Relaxed crystal structures

TaFe4Ir (F-43m), relaxed in r2SCAN:
{"group": "F-43m", "cell": {"a": 6.765}, "sites": [["Ta", "4a", 0, 0, 0], ["Fe", "16e", 0.6249, 0.6249, 0.6249], ["Ir", "4c", 0.25, 0.25, 0.25]]}
